Relaxed point defects in MgTe2Zn2Se (P3m1)

Each is one defect in a periodic cell, named by the atoms that it adds and removes. Nearby atoms may have rearranged, and its site needn't be the most stable one. Unless it was free, the lattice is the bulk crystal's, which may come from another functional.

One interstitial H atom (HMg14Se14Te28Zn28, charge +1), loosely relaxed in r2SCAN+rVV10:
85
Lattice="8.5368 7.3931 0 10.671 -3.6965 0 4.2684 0 -20.927" pbc="T T T"
Te 4.266 -0.016 -18.132
Te 8.528 -0.001 -18.133
Te 12.792 0.008 -18.129
Te 17.103 0.014 -18.129
Te 10.696 3.704 -18.144
Te 14.946 3.704 -18.137
Te 19.228 3.713 -18.148
Zn 14.966 -1.216 -17.352
Zn 8.576 2.475 -17.269
Zn 17.099 2.5 -17.269
Zn 10.657 -1.219 -17.22
Zn 12.825 2.48 -17.222
Zn 10.664 6.163 -17.218
Zn 14.944 6.166 -17.214
Te 14.626 -1.4 -14.636
Te 10.595 -1.225 -14.571
Te 8.554 2.396 -14.603
Te 12.805 2.458 -14.574
Te 17.034 2.515 -14.601
Te 10.586 6.106 -14.572
Te 14.892 6.138 -14.563
H 15.963 -0.75 -13.8
Zn 10.669 3.639 -13.653
Zn 4.185 -0.172 -13.614
Zn 8.455 -0.048 -13.603
Zn 12.641 0.051 -13.593
Zn 14.894 3.685 -13.603
Zn 19.177 3.716 -13.645
Zn 17.589 0.297 -13.462
Te 4.258 -0.017 -11.009
Te 8.524 -0.004 -10.991
Te 12.792 0.004 -10.993
Te 10.666 3.691 -11.017
Te 14.931 3.695 -10.989
Te 19.199 3.699 -11.015
Te 17.092 0.01 -10.948
Zn 6.4 -1.227 -10.081
Zn 10.659 -1.232 -10.09
Zn 14.914 -1.25 -10.117
Zn 8.566 2.454 -10.066
Zn 12.795 2.478 -10.088
Zn 17.073 2.506 -10.061
Zn 10.652 6.162 -10.092
Te 6.381 -1.241 -7.454
Te 10.652 -1.244 -7.463
Te 14.925 -1.235 -7.486
Te 12.786 2.453 -7.461
Te 10.651 6.151 -7.46
Te 8.522 2.449 -7.449
Te 17.053 2.46 -7.441
Zn 4.247 -0.008 -6.551
Zn 12.783 -0.024 -6.551
Zn 8.517 -0.024 -6.539
Zn 6.383 3.678 -6.548
Zn 10.651 3.677 -6.541
Zn 14.909 3.683 -6.536
Zn 19.189 3.683 -6.534
Se 4.256 -0.008 -4.102
Se 8.529 -0.014 -4.091
Se 12.796 -0.016 -4.099
Se 6.39 3.682 -4.098
Se 10.662 3.686 -4.093
Se 14.926 3.686 -4.089
Se 19.2 3.686 -4.087
Mg 6.39 -1.238 -3.341
Mg 10.663 -1.242 -3.331
Mg 12.794 2.45 -3.338
Mg 4.257 2.454 -3.337
Mg 8.527 2.454 -3.338
Mg 17.063 2.453 -3.341
Mg 10.664 6.152 -3.335
Se 6.389 -1.235 -0.772
Se 10.661 -1.24 -0.758
Se 4.259 2.457 -0.768
Se 8.528 2.457 -0.769
Se 12.795 2.456 -0.768
Se 17.063 2.457 -0.773
Se 10.662 6.155 -0.766
Mg 4.257 -0.009 -0.02
Mg 8.522 -0.008 -0.024
Mg 12.797 -0.009 -0.03
Mg 6.395 3.688 -0.03
Mg 10.661 3.689 -0.026
Mg 14.931 3.691 -0.037
Mg 8.525 7.378 -0.024

One interstitial H atom (HMg14Se14Te28Zn28, charge -1), relaxed in r2SCAN+rVV10:
85
Lattice="8.5368 7.3931 0 10.671 -3.6965 0 4.2684 0 -20.927" pbc="T T T"
Mg 17.082 -0.49 -20.872
Mg 4.683 0.239 -20.859
Mg 8.105 0.218 -20.862
H 6.4 1.222 -20.445
Te 4.259 -0.023 -18.087
Te 8.55 -0.025 -18.091
Te 12.808 -0.027 -18.127
Te 17.072 -0.008 -18.098
Te 10.662 3.675 -18.121
Te 14.941 3.684 -18.129
Te 19.211 3.673 -18.13
Zn 10.682 -1.256 -17.217
Zn 14.957 -1.25 -17.211
Zn 8.519 2.444 -17.211
Zn 12.808 2.447 -17.234
Zn 17.077 2.461 -17.224
Zn 10.665 6.147 -17.215
Zn 14.945 6.165 -17.213
Te 10.672 -1.249 -14.56
Te 14.933 -1.244 -14.554
Te 12.8 2.446 -14.574
Te 17.072 2.447 -14.564
Te 8.535 2.451 -14.555
Te 10.663 6.144 -14.555
Te 14.936 6.135 -14.555
Zn 4.266 -0.023 -13.666
Zn 8.532 -0.025 -13.674
Zn 12.799 -0.017 -13.663
Zn 17.071 -0.023 -13.663
Zn 10.666 3.67 -13.665
Zn 14.933 3.663 -13.669
Zn 19.196 3.675 -13.658
Te 4.277 -0.013 -11.016
Te 8.538 -0.015 -11.021
Te 12.81 -0.012 -11.014
Te 17.086 -0.011 -11.014
Te 10.677 3.681 -11.015
Te 14.944 3.681 -11.023
Te 19.214 3.687 -11.009
Zn 6.41 -1.245 -10.11
Zn 10.677 -1.228 -10.109
Zn 14.951 -1.235 -10.112
Zn 8.549 2.451 -10.107
Zn 12.816 2.458 -10.112
Zn 17.079 2.463 -10.108
Zn 10.682 6.154 -10.111
Te 6.382 -1.265 -7.472
Te 10.649 -1.232 -7.471
Te 14.947 -1.24 -7.474
Te 12.818 2.448 -7.476
Te 8.53 2.456 -7.471
Te 17.057 2.475 -7.472
Te 10.666 6.134 -7.474
Zn 4.257 -0.019 -6.559
Zn 12.796 -0.026 -6.559
Zn 19.204 3.68 -6.563
Zn 8.489 -0.018 -6.547
Zn 6.404 3.709 -6.547
Zn 10.681 3.651 -6.55
Zn 14.925 3.674 -6.491
Se 4.253 -0.005 -4.124
Se 8.466 -0.009 -4.11
Se 12.808 -0.033 -4.122
Se 10.707 3.622 -4.111
Se 6.444 3.741 -4.11
Se 19.227 3.693 -4.126
Se 14.944 3.683 -4.043
Mg 10.63 -1.22 -3.382
Mg 4.312 2.475 -3.382
Mg 10.674 6.103 -3.381
Mg 8.541 2.453 -3.307
Mg 6.346 -1.237 -3.23
Mg 12.832 2.4 -3.232
Mg 17.113 2.498 -3.231
Se 10.472 -1.122 -0.866
Se 4.47 2.552 -0.865
Se 10.661 5.917 -0.867
Se 8.536 2.452 -0.754
Se 6.154 -1.2 -0.691
Se 12.893 2.218 -0.691
Se 17.236 2.638 -0.692
Mg 8.328 -0.015 -0.021
Mg 10.776 3.505 -0.021
Mg 14.944 3.683 -0.044
Mg 6.501 3.857 -0.015

One interstitial H atom (HMg14Se14Te28Zn28, atomic moments summing to 0.6 μB), loosely relaxed in r2SCAN+rVV10:
85
Lattice="8.5368 7.3931 0 10.671 -3.6965 0 4.2684 0 -20.927" pbc="T T T"
Mg 8.525 -0.005 -20.921
Mg 17.064 -0.013 -20.9
Mg 19.197 3.688 -20.923
Te 4.26 -0.052 -18.179
Te 12.751 0.017 -18.185
Te 8.518 0.001 -18.123
Te 17.059 -0.003 -18.091
Te 10.666 3.687 -18.126
Te 14.943 3.687 -18.124
Te 19.212 3.704 -18.119
Zn 14.889 -1.254 -17.358
Zn 10.654 -1.218 -17.195
Zn 8.538 2.469 -17.203
Zn 12.808 2.464 -17.211
Zn 17.086 2.481 -17.199
Zn 10.667 6.157 -17.205
Zn 14.934 6.161 -17.212
Te 14.423 -1.516 -14.796
Te 10.552 -1.207 -14.553
Te 8.551 2.427 -14.564
Te 12.841 2.448 -14.568
Te 17.088 2.505 -14.559
Te 10.598 6.061 -14.563
Te 14.872 6.15 -14.565
H 15.988 -0.655 -13.925
Zn 10.682 3.609 -13.66
Zn 19.215 3.724 -13.662
Zn 4.177 -0.124 -13.644
Zn 8.433 -0.009 -13.629
Zn 12.671 0.022 -13.645
Zn 14.95 3.69 -13.635
Zn 17.306 0.131 -13.519
Te 4.275 0.011 -11.019
Te 8.537 0.015 -10.99
Te 12.823 0.008 -11.019
Te 10.693 3.695 -11.012
Te 14.964 3.701 -10.996
Te 19.227 3.715 -11.013
Te 17.143 0.037 -10.91
Zn 6.404 -1.218 -10.098
Zn 10.688 -1.212 -10.108
Zn 14.975 -1.208 -10.132
Zn 8.589 2.475 -10.051
Zn 12.823 2.48 -10.112
Zn 17.108 2.511 -10.053
Zn 10.682 6.17 -10.112
Te 6.389 -1.233 -7.454
Te 10.661 -1.239 -7.464
Te 14.929 -1.23 -7.48
Te 12.801 2.457 -7.47
Te 10.666 6.152 -7.465
Te 8.542 2.454 -7.424
Te 17.068 2.475 -7.424
Zn 4.252 -0.001 -6.554
Zn 12.791 -0.014 -6.554
Zn 6.388 3.682 -6.55
Zn 8.528 -0.024 -6.533
Zn 10.677 3.685 -6.537
Zn 14.915 3.69 -6.537
Zn 19.212 3.688 -6.535
Se 4.262 0.001 -4.099
Se 8.532 -0.016 -4.078
Se 12.801 -0.009 -4.096
Se 6.392 3.686 -4.094
Se 10.676 3.69 -4.085
Se 14.925 3.69 -4.084
Se 19.21 3.689 -4.08
Mg 6.387 -1.238 -3.334
Mg 10.674 -1.238 -3.322
Mg 12.801 2.45 -3.319
Mg 4.259 2.46 -3.325
Mg 8.532 2.462 -3.345
Mg 17.065 2.457 -3.342
Mg 10.676 6.155 -3.33
Se 6.378 -1.244 -0.772
Se 10.664 -1.239 -0.756
Se 12.797 2.448 -0.752
Se 4.255 2.458 -0.758
Se 8.527 2.472 -0.779
Se 17.051 2.452 -0.777
Se 10.672 6.149 -0.769
Mg 8.512 0 -0.048
Mg 6.392 3.688 0.001
Mg 10.665 3.685 0
Mg 8.523 7.367 -0.039
